Relaxed structures from a DFT study of the gas-phase protolysis SiHCl3 + (CH3)2NNH2 → SiHCl2NHN(CH3)2 + HCl

They can include metastable forms and fragments. Learned potentials proposed many of the starting structures.

The reactants' complex (2 C, 3 Cl, 9 H, 2 N and 1 Si atoms, singlet), relaxed in ωB97X-D3(BJ):
17
pbc="F F F"
Cl -3.325 -2.025 1.181
Si -1.607 -0.954 0.661
H -1.306 -1.634 -0.599
Cl -2.397 0.945 0.665
Cl -0.464 -1.357 2.333
C 0.913 1.162 0.659
H 1.146 0.775 1.659
H 0.179 1.972 0.755
H 1.835 1.558 0.194
N 0.347 0.08 -0.159
C 0.035 0.559 -1.51
H 0.955 0.876 -2.032
H -0.431 -0.256 -2.078
H -0.655 1.409 -1.445
N 1.254 -1.012 -0.306
H 1.355 -1.447 0.606
H 2.167 -0.652 -0.583
